Relaxed structures from a DFT study of Si(nPr)(OMe)3 adsorbed on bare TiN(100)

They can include metastable forms and reference structures, such as a clean host or a free molecule. Learned potentials proposed many of the starting structures, and made any amorphous part.

A slab (C6H16N80O3SiTi80), relaxed in vdW-DF2 with the first 80 atoms held:
186
Lattice="13.6898 0 0 0 13.6898 0 0 0 30.744" pbc="T T F"
N 0 0 5.124
N 6.845 0 5.124
Ti 4.792 0.685 5.124
Ti 11.637 0.685 5.124
N 2.738 1.369 5.124
N 9.583 1.369 5.124
Ti 0.685 2.054 5.124
Ti 7.529 2.054 5.124
N 5.476 2.738 5.124
N 12.321 2.738 5.124
Ti 3.423 3.423 5.124
Ti 10.268 3.423 5.124
N 1.369 4.107 5.124
N 8.214 4.107 5.124
Ti 6.16 4.792 5.124
Ti 13.006 4.792 5.124
N 4.107 5.476 5.124
N 10.952 5.476 5.124
Ti 2.054 6.16 5.124
Ti 8.898 6.16 5.124
N 0 6.845 5.124
N 6.845 6.845 5.124
Ti 4.792 7.529 5.124
Ti 11.637 7.529 5.124
N 2.738 8.214 5.124
N 9.583 8.214 5.124
Ti 0.685 8.898 5.124
Ti 7.529 8.898 5.124
N 5.476 9.583 5.124
N 12.321 9.583 5.124
Ti 3.423 10.268 5.124
Ti 10.268 10.268 5.124
N 1.369 10.952 5.124
N 8.214 10.952 5.124
Ti 6.16 11.637 5.124
Ti 13.006 11.637 5.124
N 4.107 12.321 5.124
N 10.952 12.321 5.124
Ti 2.054 13.006 5.124
Ti 8.898 13.006 5.124
Ti 0 0 7.288
Ti 6.845 0 7.288
N 4.792 0.685 7.288
N 11.637 0.685 7.288
Ti 2.738 1.369 7.288
Ti 9.583 1.369 7.288
N 0.685 2.054 7.288
N 7.529 2.054 7.288
Ti 5.476 2.738 7.288
Ti 12.321 2.738 7.288
N 3.423 3.423 7.288
N 10.268 3.423 7.288
Ti 1.369 4.107 7.288
Ti 8.214 4.107 7.288
N 6.16 4.792 7.288
N 13.006 4.792 7.288
Ti 4.107 5.476 7.288
Ti 10.952 5.476 7.288
N 2.054 6.16 7.288
N 8.898 6.16 7.288
Ti 0 6.845 7.288
Ti 6.845 6.845 7.288
N 4.792 7.529 7.288
N 11.637 7.529 7.288
Ti 2.738 8.214 7.288
Ti 9.583 8.214 7.288
N 0.685 8.898 7.288
N 7.529 8.898 7.288
Ti 5.476 9.583 7.288
Ti 12.321 9.583 7.288
N 3.423 10.268 7.288
N 10.268 10.268 7.288
Ti 1.369 10.952 7.288
Ti 8.214 10.952 7.288
N 6.16 11.637 7.288
N 13.006 11.637 7.288
Ti 4.107 12.321 7.288
Ti 10.952 12.321 7.288
N 2.054 13.006 7.288
N 8.898 13.006 7.288
Ti 11.644 0.68 9.441
Ti 0.683 2.053 9.44
Ti 6.169 4.79 9.386
Ti 13.007 4.789 9.432
Ti 2.052 6.163 9.45
Ti 11.641 7.531 9.439
Ti 0.679 8.904 9.442
Ti 3.417 10.269 9.441
Ti 10.269 10.273 9.441
Ti 6.159 11.633 9.432
Ti 2.052 13.004 9.443
Ti 8.902 13.004 9.439
N 0.001 0 9.479
N 6.847 0.001 9.476
Ti 4.798 0.709 9.464
N 2.737 1.369 9.48
N 9.582 1.368 9.479
Ti 7.51 2.087 9.469
N 12.318 2.737 9.478
N 5.481 2.755 9.509
Ti 3.451 3.421 9.463
Ti 10.251 3.426 9.464
N 1.371 4.105 9.478
N 8.205 4.109 9.506
N 4.117 5.474 9.49
N 10.95 5.478 9.477
Ti 8.863 6.143 9.471
N 0 6.846 9.478
N 6.839 6.829 9.508
Ti 4.816 7.517 9.462
N 2.739 8.216 9.477
N 9.584 8.21 9.478
Ti 7.522 8.874 9.467
N 5.473 9.585 9.479
N 12.32 9.584 9.478
N 8.213 10.947 9.479
N 1.369 10.954 9.478
Ti 13.006 11.635 9.45
N 4.108 12.326 9.479
N 10.953 12.32 9.478
Ti 13.687 0.002 11.516
Ti 9.593 1.331 11.508
Ti 2.711 1.367 11.515
Ti 12.305 2.739 11.515
Ti 1.34 4.088 11.508
Ti 4.013 5.503 11.524
Ti 10.99 5.504 11.505
Ti 0.014 6.845 11.516
Ti 2.728 8.239 11.507
Ti 9.61 8.214 11.506
Ti 5.449 9.614 11.512
Ti 12.324 9.58 11.516
Ti 8.213 10.934 11.513
Ti 1.372 10.957 11.516
Ti 4.11 12.342 11.514
Ti 10.952 12.315 11.515
Ti 6.869 13.664 11.504
N 7.553 2.027 11.604
N 3.39 3.419 11.631
Ti 8.354 4.062 11.623
N 8.935 6.162 11.612
N 4.768 7.558 11.631
N 4.786 0.67 11.684
N 11.639 0.673 11.656
N 0.677 2.05 11.653
Ti 5.433 2.631 11.658
N 10.283 3.416 11.686
N 13.009 4.793 11.657
N 2.05 6.165 11.665
Ti 6.858 6.959 11.658
N 11.645 7.533 11.657
N 0.685 8.907 11.658
N 7.536 8.914 11.683
N 3.418 10.277 11.654
N 10.276 10.267 11.655
N 6.16 11.637 11.654
N 13.005 11.635 11.654
N 2.044 13.005 11.657
N 8.903 12.997 11.655
N 6.065 4.83 12.043
O 5.704 2.946 13.727
O 6.858 6.574 13.733
Si 6.341 4.729 13.795
O 7.983 4.168 13.916
H 3.372 5.112 14.24
H 7.104 1.543 14.396
H 4.129 6.694 14.414
H 7.749 8.305 14.44
H 9.28 5.713 14.508
H 5.385 1.109 14.626
C 6.11 1.925 14.658
H 9.865 4.043 14.741
C 8.998 4.701 14.807
C 7.032 7.552 14.775
C 3.919 5.757 14.942
H 6.082 8.053 15
C 5.25 5.063 15.34
H 6.149 2.327 15.675
H 7.409 7.089 15.691
H 5.011 4.127 15.849
H 8.627 4.709 15.836
H 2.069 6.528 15.818
H 5.769 5.692 16.07
C 2.999 6.054 16.143
H 2.742 5.134 16.675
H 3.492 6.726 16.852
